Relaxed structures from a DFT study of CH3C adsorbed on Si-terminated HfSi(210) (axes b < c < a)

They can include metastable forms and reference structures, such as a clean host or a free molecule. Learned potentials proposed many of the starting structures, and made any amorphous part.

A slab (C2H3Hf24Si24), relaxed in rev-vdW-DF2 with the first 20 atoms held:
53
Lattice="11.48 0 0 -4.7718 9.3161 0 0 0 22.5" pbc="T T F"
Si 0.788 1.233 6
Si 4.815 4.577 6
Si -1.598 5.891 6
Si 2.429 9.235 6
Hf 9.566 1.217 6.156
Hf 3.223 2.393 6.156
Hf 7.18 5.875 6.156
Hf 0.837 7.051 6.156
Hf 6.514 2.595 6.669
Hf 0.172 3.771 6.669
Hf 4.129 7.253 6.669
Hf -2.214 8.428 6.669
Si 4.923 0.411 6.825
Si 8.95 3.754 6.825
Si 2.537 5.069 6.825
Si 6.564 8.412 6.825
Si 2.329 3.303 8.543
Si 7.395 4.618 8.543
Si -0.057 7.961 8.543
Si 5.009 9.276 8.543
Hf 2.298 9.281 8.746
Hf 0.74 1.108 8.756
Hf 4.686 4.619 8.758
Hf -1.639 5.766 8.752
Hf 4.022 1.339 9.243
Hf 9.174 2.483 9.24
Hf 6.787 7.148 9.246
Hf 1.64 5.993 9.269
Si -2.306 8.414 9.341
Si 6.446 2.528 9.352
Si 0.079 3.754 9.361
Si 4.058 7.192 9.358
Hf 2.258 3.313 11.16
Hf 7.369 4.526 11.182
Hf 5.008 9.206 11.182
Si -2.585 6.749 11.269
Hf -0.134 7.953 11.29
Si 2.611 8.003 11.305
Si -0.135 2.077 11.352
Si 4.962 3.329 11.362
Hf 1.605 0.092 11.614
Hf 6.76 1.251 11.617
Hf 4.405 5.91 11.627
Hf -0.775 4.78 11.695
Si 3.99 1.219 12.041
Si 9.042 2.55 12.062
Si 1.754 5.817 12.118
Si 6.662 7.226 12.069
C 0.115 6.293 12.904
H -0.044 8.38 13.61
C -0.05 7.309 13.992
H -1.009 7.207 14.525
H 0.782 7.303 14.717

A slab (C2H3Hf24Si24), relaxed in rev-vdW-DF2 with the first 20 atoms held:
53
Lattice="11.48 0 0 -4.7718 9.3161 0 0 0 22.5" pbc="T T F"
Si 0.788 1.233 6
Si 4.815 4.577 6
Si -1.598 5.891 6
Si 2.429 9.235 6
Hf 9.566 1.217 6.156
Hf 3.223 2.393 6.156
Hf 7.18 5.875 6.156
Hf 0.837 7.051 6.156
Hf 6.514 2.595 6.669
Hf 0.172 3.771 6.669
Hf 4.129 7.253 6.669
Hf -2.214 8.428 6.669
Si 4.923 0.411 6.825
Si 8.95 3.754 6.825
Si 2.537 5.069 6.825
Si 6.564 8.412 6.825
Si 2.329 3.303 8.543
Si 7.395 4.618 8.543
Si -0.057 7.961 8.543
Si 5.009 9.276 8.543
Hf 2.299 9.277 8.748
Hf 0.737 1.109 8.756
Hf 4.687 4.616 8.759
Hf -1.635 5.763 8.753
Hf 4.021 1.348 9.241
Hf 6.789 7.147 9.241
Hf 9.185 2.494 9.257
Hf 1.642 5.989 9.257
Si -2.309 8.42 9.334
Si 6.451 2.526 9.353
Si 0.084 3.752 9.362
Si 4.059 7.188 9.361
Hf 2.257 3.306 11.168
Hf 7.364 4.521 11.183
Si -2.59 6.744 11.242
Hf 5.011 9.206 11.184
Hf -0.139 7.945 11.288
Si 2.611 8.005 11.289
Si -0.134 2.068 11.369
Si 4.957 3.317 11.367
Hf 1.612 0.09 11.614
Hf 6.765 1.251 11.621
Hf 4.407 5.901 11.626
Hf -0.774 4.761 11.686
Si 4.01 1.185 12.065
Si 9.043 2.541 12.075
Si 1.743 5.815 12.101
Si 6.665 7.221 12.063
C 0.126 6.446 12.845
H -1.046 4.82 13.863
C -0.507 5.83 14.057
H -1.306 6.454 14.485
H 0.211 5.553 14.845

A slab (C2H3Hf24Si24), relaxed in rev-vdW-DF2 with the first 20 atoms held:
53
Lattice="11.48 0 0 -4.7718 9.3161 0 0 0 22.5" pbc="T T F"
Si 0.788 1.233 6
Si 4.815 4.577 6
Si -1.598 5.891 6
Si 2.429 9.235 6
Hf 9.566 1.217 6.156
Hf 3.223 2.393 6.156
Hf 7.18 5.875 6.156
Hf 0.837 7.051 6.156
Hf 6.514 2.595 6.669
Hf 0.172 3.771 6.669
Hf 4.129 7.253 6.669
Hf -2.214 8.428 6.669
Si 4.923 0.411 6.825
Si 8.95 3.754 6.825
Si 2.537 5.069 6.825
Si 6.564 8.412 6.825
Si 2.329 3.303 8.543
Si 7.395 4.618 8.543
Si -0.057 7.961 8.543
Si 5.009 9.276 8.543
Hf 2.298 9.281 8.746
Hf 0.74 1.108 8.756
Hf 4.686 4.619 8.758
Hf -1.639 5.766 8.752
Hf 4.022 1.339 9.243
Hf 9.174 2.483 9.24
Hf 6.787 7.148 9.246
Hf 1.64 5.993 9.269
Si -2.306 8.414 9.341
Si 6.446 2.528 9.352
Si 0.08 3.754 9.361
Si 4.058 7.192 9.358
Hf 2.258 3.312 11.16
Hf 7.369 4.526 11.182
Hf 5.008 9.206 11.182
Si -2.586 6.75 11.268
Hf -0.134 7.953 11.29
Si 2.61 8.003 11.305
Si -0.135 2.077 11.353
Si 4.962 3.329 11.362
Hf 1.605 0.092 11.614
Hf 6.76 1.251 11.617
Hf 4.405 5.91 11.628
Hf -0.776 4.78 11.695
Si 3.99 1.219 12.041
Si 9.043 2.55 12.062
Si 1.754 5.816 12.118
Si 6.662 7.226 12.069
C 0.116 6.293 12.904
H -0.044 8.379 13.612
C -0.047 7.308 13.993
H -1.005 7.206 14.53
H 0.788 7.301 14.715

A slab (C2H3Hf24Si24), relaxed in rev-vdW-DF2 with the first 20 atoms held:
53
Lattice="11.48 0 0 -4.7718 9.3161 0 0 0 22.5" pbc="T T F"
Si 0.788 1.233 6
Si 4.815 4.577 6
Si -1.598 5.891 6
Si 2.429 9.235 6
Hf 9.566 1.217 6.156
Hf 3.223 2.393 6.156
Hf 7.18 5.875 6.156
Hf 0.837 7.051 6.156
Hf 6.514 2.595 6.669
Hf 0.172 3.771 6.669
Hf 4.129 7.253 6.669
Hf -2.214 8.428 6.669
Si 4.923 0.411 6.825
Si 8.95 3.754 6.825
Si 2.537 5.069 6.825
Si 6.564 8.412 6.825
Si 2.329 3.303 8.543
Si 7.395 4.618 8.543
Si -0.057 7.961 8.543
Si 5.009 9.276 8.543
Hf 2.302 9.271 8.749
Hf 0.725 1.102 8.755
Hf 4.687 4.615 8.758
Hf -1.652 5.765 8.767
Hf 4.036 1.343 9.241
Hf 9.185 2.488 9.221
Hf 1.648 5.996 9.245
Si 6.46 2.524 9.348
Si 0.079 3.77 9.343
Hf 6.799 7.158 9.256
Si 4.07 7.187 9.357
Si -2.298 8.428 9.362
Hf 2.26 3.354 11.181
Hf 7.398 4.502 11.183
Hf -0.125 7.989 11.182
Si -0.154 2.136 11.258
Si -2.495 6.723 11.318
Si 2.573 7.971 11.333
Hf 5.024 9.15 11.272
Si 4.974 3.311 11.358
Hf 6.753 1.244 11.615
Hf -0.79 4.748 11.63
Hf 4.328 5.862 11.602
Hf 1.568 0.077 11.707
Si 9.056 2.551 12.035
Si 4.018 1.194 12.064
Si 1.604 5.853 12.071
Si 6.674 7.054 12.078
C 6.671 8.78 12.929
H 4.551 9.059 13.54
C 5.616 9.033 13.96
H 10.518 0.692 14.456
H 5.557 8.235 14.719

A slab (C2H3Hf24Si24), relaxed in rev-vdW-DF2 with the first 20 atoms held:
53
Lattice="11.48 0 0 -4.7718 9.3161 0 0 0 22.5" pbc="T T F"
Si 0.788 1.233 6
Si 4.815 4.577 6
Si -1.598 5.891 6
Si 2.429 9.235 6
Hf 9.566 1.217 6.156
Hf 3.223 2.393 6.156
Hf 7.18 5.875 6.156
Hf 0.837 7.051 6.156
Hf 6.514 2.595 6.669
Hf 0.172 3.771 6.669
Hf 4.129 7.253 6.669
Hf -2.214 8.428 6.669
Si 4.923 0.411 6.825
Si 8.95 3.754 6.825
Si 2.537 5.069 6.825
Si 6.564 8.412 6.825
Si 2.329 3.303 8.543
Si 7.395 4.618 8.543
Si -0.057 7.961 8.543
Si 5.009 9.276 8.543
Hf 0.729 1.113 8.753
Hf 4.684 4.635 8.754
Hf -1.654 5.77 8.766
Hf 2.305 9.261 8.774
Hf 4.019 1.32 9.218
Hf 9.189 2.473 9.24
Hf 1.647 6.004 9.245
Hf 6.795 7.148 9.242
Si 0.07 3.765 9.34
Si -2.31 8.415 9.345
Si 6.46 2.511 9.356
Si 4.069 7.185 9.409
Hf 2.171 3.326 11.157
Si 4.8 3.257 11.153
Hf -0.116 8.015 11.184
Hf 4.979 9.202 11.188
Hf 7.403 4.529 11.251
Si -0.155 2.068 11.362
Si -2.501 6.752 11.36
Si 2.584 8.007 11.404
Hf 1.587 0.099 11.613
Hf -0.754 4.753 11.637
Hf 6.712 1.32 11.677
Hf 4.446 5.791 11.699
Si 6.692 7.275 12.014
Si 3.959 1.176 12.075
Si 9.094 2.533 12.061
Si 1.637 5.862 12.07
C 5.821 4.021 12.565
C 5.182 4.228 13.905
H 4.38 5.046 13.902
H 4.628 3.347 14.273
H 5.902 4.562 14.667
